Relaxed structures from a DFT study of P on Si's site in SiGe (F-43m); an ordered alloy

They can include metastable forms, forms that only their symmetry keeps from distorting, and reference structures, such as a clean host or a free molecule. Many lattices were held, and may come from another functional. Learned potentials proposed many of the starting structures, and made any amorphous part.

A supercell with the defect (108 Ge, 1 P and 107 Si atoms, charge +1), relaxed in r2SCAN:
216
Lattice="-0.0001 0 -16.6403 16.6402 0 0.0001 0 -16.6402 0" pbc="T T T"
Ge 16.635 -16.635 -16.637
Ge 2.775 -13.855 -16.638
Ge 13.872 -13.873 -16.636
Ge -0.001 -5.559 -16.638
Ge 5.543 -5.543 -16.635
Ge 2.779 -2.779 -16.634
Ge 8.323 -2.775 -16.639
Ge 13.855 -2.775 -16.638
Ge 5.559 0.001 -16.638
Si 1.408 -15.254 -15.254
Si 12.478 -15.254 -15.255
Si 9.707 -12.479 -15.254
Si 15.254 -12.478 -15.255
Si 1.386 -9.707 -15.253
Si 6.934 -9.706 -15.254
Si 12.479 -9.707 -15.254
Si 4.159 -6.935 -15.254
Si 9.706 -6.934 -15.254
Si 1.366 -4.16 -15.253
Si 6.935 -4.159 -15.254
Si 4.16 -1.366 -15.253
Si 9.707 -1.386 -15.253
Si 15.254 -1.408 -15.254
Si 6.938 -15.249 -15.249
Si 4.164 -12.475 -15.249
Si 15.249 -6.938 -15.249
Si 12.475 -4.164 -15.249
Ge 13.873 -16.636 -13.873
Ge 5.549 -13.865 -13.864
Ge 11.094 -13.866 -13.866
Ge 16.636 -13.873 -13.873
Ge 2.774 -11.093 -13.865
Ge 8.321 -11.093 -13.866
Ge 13.866 -11.094 -13.866
Ge 0.001 -8.322 -13.865
Ge 5.548 -8.321 -13.865
Ge 11.093 -8.322 -13.866
Ge 2.779 -5.543 -13.871
Ge 8.321 -5.549 -13.865
Ge 13.865 -5.549 -13.864
Ge -0.001 -2.775 -13.854
Ge 5.542 -2.779 -13.871
Ge 11.093 -2.774 -13.865
Ge 2.775 0.001 -13.854
Ge 8.322 -0.001 -13.865
Si 9.707 -15.253 -12.48
Si 15.254 -15.254 -12.48
Si 4.164 -15.249 -12.475
Si 1.388 -12.484 -12.485
Si 6.935 -12.479 -12.479
Si 12.479 -12.479 -12.48
Si 4.16 -9.706 -12.48
Si 9.706 -9.707 -12.48
Si 15.253 -9.707 -12.48
Si 1.385 -6.929 -12.484
Si 6.934 -6.934 -12.48
Si 12.478 -6.935 -12.479
Si 4.159 -4.159 -12.478
Si 9.706 -4.16 -12.48
Si 15.249 -4.164 -12.475
Si 1.387 -1.387 -12.473
Si 6.929 -1.385 -12.484
Si 12.484 -1.388 -12.485
Ge 2.773 -13.866 -11.092
Ge 8.321 -13.867 -11.092
Ge 13.866 -13.867 -11.094
Ge 0 -11.097 -11.097
Ge 5.547 -11.093 -11.092
Ge 11.094 -11.094 -11.093
Ge 2.774 -8.318 -11.095
Ge 8.321 -8.321 -11.092
Ge 13.867 -8.321 -11.092
Ge 0.001 -5.548 -11.091
Ge 5.548 -5.548 -11.092
Ge 11.093 -5.548 -11.092
Ge 2.775 -2.775 -11.09
Ge 8.318 -2.774 -11.095
Ge 13.866 -2.773 -11.092
Ge -0.001 0.001 -11.09
Ge 5.548 -0.001 -11.091
Ge 11.097 -0.001 -11.096
Si 1.386 -15.252 -9.707
Si 6.934 -15.253 -9.706
Si 12.479 -15.253 -9.708
Si 4.16 -12.479 -9.707
Si 9.706 -12.479 -9.707
Si 15.253 -12.479 -9.708
Si 1.386 -9.707 -9.707
Si 6.933 -9.707 -9.707
Si 12.479 -9.706 -9.707
Si 4.16 -6.934 -9.707
Si 9.706 -6.934 -9.707
Si 15.253 -6.934 -9.706
Si 1.386 -4.161 -9.707
Si 6.934 -4.16 -9.707
Si 12.479 -4.16 -9.707
Si 4.161 -1.386 -9.707
Si 9.706 -1.386 -9.707
Si 15.252 -1.386 -9.707
Ge 0 -13.865 -8.322
Ge 5.547 -13.867 -8.32
Ge 11.092 -13.867 -8.321
Ge 2.774 -11.097 -8.317
Ge 8.321 -11.094 -8.32
Ge 13.867 -11.092 -8.321
Ge 0.001 -8.317 -8.317
Ge 5.547 -8.321 -8.32
Ge 11.094 -8.321 -8.32
Ge 2.774 -5.549 -8.321
Ge 8.321 -5.547 -8.32
Ge 13.867 -5.547 -8.32
Ge -0.001 -2.775 -8.323
Ge 5.549 -2.774 -8.321
Ge 11.097 -2.774 -8.317
Ge 2.774 0.001 -8.323
Ge 8.317 -0.001 -8.317
Ge 13.865 0 -8.322
Si 4.158 -15.254 -6.935
Si 9.705 -15.253 -6.935
Si 15.247 -15.247 -6.941
Si 1.384 -12.484 -6.93
Si 6.933 -12.479 -6.934
Si 12.477 -12.477 -6.936
Si 4.16 -9.707 -6.935
Si 9.706 -9.706 -6.934
Si 15.253 -9.705 -6.935
Si 1.388 -6.929 -6.929
Si 6.935 -6.935 -6.935
Si 12.479 -6.933 -6.934
Si 4.164 -4.164 -6.939
Si 9.707 -4.16 -6.934
Si 15.254 -4.159 -6.935
Si 1.386 -1.386 -6.94
Si 6.929 -1.388 -6.929
Si 12.484 -1.384 -6.93
Ge 16.638 -16.638 -5.56
Ge 2.775 -2.775 -5.559
Ge 5.541 -16.636 -5.541
Ge 2.778 -13.873 -5.541
Ge 8.32 -13.866 -5.547
Ge 13.864 -13.864 -5.55
Ge 0 -11.091 -5.548
Ge 5.547 -11.094 -5.547
Ge 11.092 -11.092 -5.547
Ge 2.774 -8.322 -5.548
Ge 8.321 -8.321 -5.546
Ge 13.867 -8.32 -5.547
Ge 5.549 -5.549 -5.548
Ge 11.094 -5.547 -5.547
Ge 16.636 -5.541 -5.541
Ge 8.322 -2.773 -5.548
Ge 13.873 -2.778 -5.541
Ge 11.091 0 -5.548
Si 1.363 -15.253 -4.161
Si 6.934 -15.254 -4.159
Si 12.473 -15.247 -4.166
Si 4.158 -12.478 -4.16
Si 9.705 -12.479 -4.161
Si 15.247 -12.473 -4.166
Si 1.386 -9.706 -4.162
Si 6.934 -9.707 -4.16
Si 12.479 -9.705 -4.161
Si 4.164 -6.938 -4.165
Si 9.707 -6.934 -4.16
Si 15.254 -6.934 -4.159
Si 1.408 -4.159 -4.16
Si 6.938 -4.164 -4.165
Si 12.478 -4.158 -4.16
Si 4.159 -1.408 -4.159
Si 9.706 -1.386 -4.162
Si 15.253 -1.363 -4.161
Ge 2.777 -16.635 -2.778
Ge 13.854 -16.638 -2.776
Ge 5.541 -13.873 -2.778
Ge 11.091 -13.865 -2.773
Ge 16.638 -13.854 -2.776
Ge 2.774 -11.09 -2.774
Ge 8.317 -11.097 -2.773
Ge 13.865 -11.091 -2.773
Ge -0.001 -8.323 -2.774
Ge 5.548 -8.322 -2.773
Ge 11.096 -8.317 -2.773
Ge 2.775 -5.559 -2.774
Ge 8.322 -5.548 -2.773
Ge 13.873 -5.541 -2.778
Ge 5.559 -2.775 -2.774
Ge 11.09 -2.774 -2.774
Ge 16.635 -2.777 -2.778
Ge 8.323 0.001 -2.774
Si 4.159 -15.254 -1.365
Si 9.706 -15.252 -1.387
Si 15.253 -15.253 -1.41
Si 1.386 -12.473 -1.387
Si 6.929 -12.484 -1.386
Si 12.484 -12.484 -1.389
Si 4.161 -9.707 -1.387
Si 9.706 -9.706 -1.387
Si 15.252 -9.706 -1.387
Si 1.387 -6.94 -1.387
Si 6.929 -6.929 -1.389
Si 12.484 -6.929 -1.385
Si 4.16 -4.16 -1.408
Si 9.707 -4.161 -1.387
Si 15.254 -4.159 -1.365
P 1.388 -1.388 -1.386
Si 6.94 -1.387 -1.386
Si 12.473 -1.386 -1.387
Ge 8.322 -13.866 0
Ge -0.001 -11.09 0.001
Ge 5.549 -11.093 0
Ge 11.097 -11.097 0.001
Ge 2.775 -8.324 0.002
Ge 8.318 -8.318 0.001
Ge 13.866 -8.322 0
Ge 11.093 -5.549 0
Ge 11.09 0.001 0.001
